Relaxed structures: C2/m ZnV2O6(001) on P3221 SiO2(10-11)

2 cells of ZnV2O6(001) on 1 of SiO2(10-11), with [110] along [1-210]; the film is strained by +4.7% and −1.0% in the plane and −2.2% along its normal. The learned potential PET-MAD placed the film on the substrate, for up to three pairs of terminations. DFT then relaxed up to 6 Å on each side of the interface, with the rest of the substrate held and the rest of the film rigid, and the same atoms of each slab alone.

The interface (84 O, 18 Si, 16 V and 8 Zn atoms), relaxed in r2SCAN+rVV10:
126
Lattice="4.874 0 0 -2.437 6.8404 0 0 0 57.6" pbc="T T F"
O 3.217 0.142 7.176
O -1.694 5.485 7.323
Si 2.142 6.693 7.787
O 1.702 3.316 7.908
Si 2.88 4.304 8.366
O 0.51 1.047 8.521
Si 0.67 2.579 8.914
O -0.741 3.442 8.931
O 1.983 5.482 9.365
O 1.455 2.608 10.363
O 3.413 0.697 10.734
Si 1.172 5.924 10.755
O -0.284 5.261 10.956
Si 2.519 1.904 11.373
O 2.13 5.372 11.931
O 3.544 3.045 11.952
Si -1.305 4.657 12.079
O 1.675 1.264 12.589
O -0.762 5.041 13.547
Si 1.132 1.648 14.057
O 1.107 3.26 14.184
O -0.345 1.033 14.252
Si 0.173 4.455 14.729
O 2.092 1.036 15.205
O 1.107 5.65 15.274
Si 3.569 0.421 15.4
O -0.762 3.869 15.91
O 4.112 0.805 16.869
Si -1.305 4.253 17.379
O -1.33 5.864 17.505
O 2.092 3.638 17.574
Si 0.173 0.219 18.05
O -0.345 3.641 18.527
O 1.107 1.414 18.595
Si 1.132 3.026 18.722
O 1.675 6.474 19.232
O 1.675 3.41 20.19
Si 3.603 0.017 20.716
O 3.562 1.631 20.816
O -0.297 6.231 20.959
Si 2.619 2.818 21.36
O -1.327 4.011 21.915
O 2.139 6.27 21.866
Si -1.279 5.616 22.087
O 1.664 2.22 22.518
O -0.776 5.944 23.587
Si 1.102 2.615 23.973
O -0.412 2.071 24.121
O 1.165 4.226 24.134
Si 0.242 5.412 24.731
O 2.015 1.92 25.113
O 1.167 6.652 25.2
Si 3.542 1.425 25.285
O -0.571 4.823 26.013
O 4.079 1.93 26.721
V -0.666 5.282 27.737
O -1.59 6.78 27.789
V 0.123 1.474 28.149
O 0.81 5.676 28.377
O 1.323 2.545 28.477
O -1.392 4.205 28.736
O 3.968 1.362 29.479
Zn 2.567 2.886 29.916
Zn 1.034 6.298 30.18
O 1.793 0.447 30.692
O 0.779 4.129 30.738
O 3.32 3.146 31.681
O 2.014 6.486 31.823
V -0.027 3.748 32.125
V 1.114 0.285 32.189
O 0.793 2.096 32.567
O -0.464 5.509 32.642
O 2.63 0.837 33.452
O 1.412 4.257 33.452
V 2.258 2.653 33.892
V 1.04 6.073 33.892
O -1.09 3.312 34.292
O -2.308 6.732 34.292
O 1.545 2.328 35.355
O 0.326 5.748 35.355
Zn 1.035 0.21 35.974
Zn -0.183 3.63 35.974
O 4.174 1.535 36.592
O 2.955 4.955 36.592
O 1.936 0.546 37.655
O 0.718 3.966 37.655
V 3.46 1.206 38.056
V 2.242 4.627 38.056
O 3.087 3.02 38.494
O 1.868 6.44 38.494
O 0.097 1.776 39.313
O -1.121 5.196 39.313
V 0.944 0.172 39.753
V -0.275 3.592 39.753
O 2.47 0.83 40.153
O 1.251 4.25 40.153
O -0.988 3.267 41.217
O -2.206 6.687 41.217
Zn 3.376 1.149 41.836
Zn 2.158 4.569 41.836
O 1.641 2.474 42.453
O 0.422 5.894 42.453
O 4.277 1.485 43.517
O 3.059 4.905 43.517
V 0.928 2.145 43.917
V -0.291 5.566 43.917
O 1.772 0.539 44.356
O 0.554 3.959 44.356
O 2.439 2.714 45.174
O 1.22 6.135 45.174
V 3.264 1.086 45.631
V 2.046 4.506 45.631
O -0.068 1.702 46.036
O -1.286 5.122 46.036
O 2.528 0.828 47.075
O 1.31 4.248 47.075
Zn 0.791 1.776 47.751
Zn -0.427 5.196 47.751
O -0.862 3.268 48.461
O -2.081 6.688 48.461
O 1.672 2.411 49.344
O 0.453 5.831 49.344
V 3.124 2.986 49.839
V 1.906 6.407 49.839
O 3.959 1.24 50.419
O 2.74 4.66 50.419

The strained slab of C2/m ZnV2O6(001) alone (48 O, 16 V and 8 Zn atoms), relaxed in r2SCAN+rVV10:
72
Lattice="4.874 0 0 -2.437 6.8404 0 0 0 38.4" pbc="T T F"
O 0.451 0.136 7.691
O -0.768 3.556 7.691
V 0.081 1.802 8.271
V -1.138 5.222 8.27
O 1.538 2.386 8.75
O 0.32 5.807 8.748
O 4.076 1.524 9.651
O 2.857 4.946 9.651
Zn 2.394 3.01 10.359
Zn 1.176 6.427 10.359
O 1.898 0.572 11.021
O 0.679 3.995 11.02
O 3.272 3.103 12.06
O 2.053 6.523 12.061
V 1.15 0.308 12.463
V -0.068 3.729 12.463
O 0.768 2.093 12.912
O -0.451 5.512 12.913
O 2.629 0.837 13.754
O 1.411 4.258 13.754
V 2.257 2.654 14.194
V 1.038 6.074 14.194
O -1.091 3.312 14.594
O -2.31 6.732 14.594
O 1.544 2.329 15.657
O 0.325 5.749 15.657
Zn 1.034 0.21 16.277
Zn -0.184 3.631 16.277
O 4.172 1.536 16.894
O 2.954 4.956 16.894
O 1.935 0.546 17.957
O 0.716 3.967 17.957
V 3.459 1.207 18.358
V 2.241 4.627 18.358
O 3.086 3.021 18.797
O 1.867 6.441 18.797
O 0.096 1.776 19.615
O -1.122 5.196 19.615
V 0.943 0.172 20.055
V -0.276 3.592 20.055
O 2.469 0.831 20.456
O 1.25 4.251 20.456
O -0.989 3.268 21.519
O -2.208 6.688 21.519
Zn 3.375 1.149 22.138
Zn 2.157 4.569 22.138
O 1.64 2.474 22.755
O 0.421 5.895 22.755
O 4.276 1.485 23.819
O 3.058 4.905 23.819
V 0.926 2.146 24.219
V -0.292 5.566 24.219
O 1.771 0.539 24.658
O 0.553 3.959 24.658
O 2.438 2.715 25.477
O 1.219 6.135 25.477
V 3.263 1.087 25.933
V 2.044 4.507 25.933
O -0.069 1.703 26.338
O -1.287 5.123 26.338
O 2.527 0.829 27.377
O 1.309 4.249 27.377
Zn 0.79 1.776 28.053
Zn -0.428 5.197 28.053
O -0.863 3.269 28.763
O -2.082 6.689 28.763
O 1.671 2.412 29.646
O 0.452 5.832 29.646
V 3.123 2.987 30.141
V 1.905 6.407 30.141
O 3.958 1.24 30.721
O 2.739 4.661 30.721

The interface (84 O, 18 Si, 16 V and 8 Zn atoms), relaxed in r2SCAN+rVV10:
126
Lattice="4.874 0 0 -2.437 6.8404 0 0 0 57.6" pbc="T T F"
O -0.618 2.595 6.696
Si 3.633 3.105 7.989
O -1.223 4.836 8.188
O 2.072 2.795 8.376
O 1.151 0.482 9.247
Si -1.845 5.871 9.151
Si 1.095 2.146 9.438
O -0.416 2.668 9.384
O 1.733 5.514 9.994
O 1.631 2.411 10.945
Si 1.123 5.906 11.467
O 3.544 0.659 11.571
O -0.387 5.304 11.563
Si 2.595 1.862 12.097
O 3.544 3.045 12.642
O 2.075 5.252 12.583
Si -1.305 4.657 12.769
O 1.675 1.264 13.279
O -0.762 5.041 14.237
Si 1.132 1.648 14.747
O -0.345 1.033 14.942
O 1.107 3.26 14.874
Si 0.173 4.455 15.418
O 2.092 1.036 15.895
O 1.107 5.65 15.963
Si 3.569 0.421 16.09
O -0.762 3.869 16.6
O 4.112 0.805 17.558
Si -1.305 4.253 18.068
O -1.33 5.864 18.195
O 2.092 3.638 18.263
Si 0.173 0.219 18.74
O -0.345 3.641 19.217
O 1.107 1.414 19.285
Si 1.132 3.026 19.412
O 1.675 6.474 19.922
O 1.675 3.41 20.88
Si 3.615 0.021 21.416
O 3.572 1.637 21.488
O -0.281 6.237 21.68
Si 2.628 2.82 22.045
O -1.319 4.013 22.595
O 2.156 6.278 22.558
Si -1.269 5.615 22.801
O 1.663 2.218 23.185
O -0.8 5.912 24.316
Si 1.071 2.591 24.635
O -0.441 2.028 24.721
O 1.128 4.198 24.833
Si 0.23 5.39 25.46
O 1.989 1.881 25.76
Si 3.528 1.418 25.925
O 1.162 6.641 25.89
O -0.54 4.812 26.776
O 4.11 2.01 27.302
O 1.028 0.075 28.27
V -0.59 5.415 28.465
V 0.332 1.65 28.637
O 1.575 2.713 28.842
O 0.92 5.795 29.004
O -1.436 4.58 29.662
O -0.555 1.594 30.018
Zn 2.696 2.662 30.511
Zn 1.894 5.612 30.628
O 2.072 0.749 31.183
O 1.068 3.902 31.246
O 2.379 6.471 32.233
O 3.56 3.15 32.261
V 1.441 0.367 32.637
V 0.208 3.739 32.682
O -0.108 5.544 33.035
O 1.019 2.098 33.165
O 2.94 0.861 33.928
O 1.721 4.282 33.928
V 2.568 2.678 34.368
V 1.349 6.098 34.368
O -0.78 3.336 34.769
O -1.999 6.756 34.769
O 1.854 2.353 35.832
O 0.636 5.773 35.832
Zn 1.345 0.234 36.451
Zn 0.126 3.655 36.451
O -0.391 1.56 37.068
O -1.61 4.98 37.068
O 2.245 0.57 38.132
O 1.027 3.99 38.132
V 3.77 1.231 38.532
V 2.551 4.651 38.532
O 3.396 3.045 38.971
O 2.178 6.465 38.971
O 0.407 1.8 39.789
O -0.812 5.22 39.789
V 1.253 0.196 40.23
V 0.035 3.616 40.23
O 2.779 0.855 40.63
O 1.561 4.275 40.63
O -0.678 3.291 41.693
O -1.897 6.712 41.693
Zn 3.686 1.173 42.312
Zn 2.467 4.593 42.312
O 1.95 2.498 42.929
O 0.732 5.918 42.929
O -0.287 1.509 43.993
O -1.506 4.929 43.993
V 1.237 2.17 44.393
V 0.018 5.59 44.393
O 2.082 0.563 44.832
O 0.863 3.983 44.832
O 2.748 2.739 45.651
O 1.53 6.159 45.651
V 3.574 1.111 46.108
V 2.355 4.531 46.108
O 0.242 1.727 46.512
O -0.977 5.147 46.512
O 2.838 0.853 47.551
O 1.619 4.273 47.551
Zn 1.101 1.8 48.227
Zn -0.118 5.221 48.227
O -0.553 3.293 48.937
O -1.771 6.713 48.937
O 1.981 2.436 49.82
O 0.763 5.856 49.82
V 3.434 3.011 50.315
V 2.215 6.431 50.315
O 4.268 1.264 50.896
O 3.05 4.685 50.896
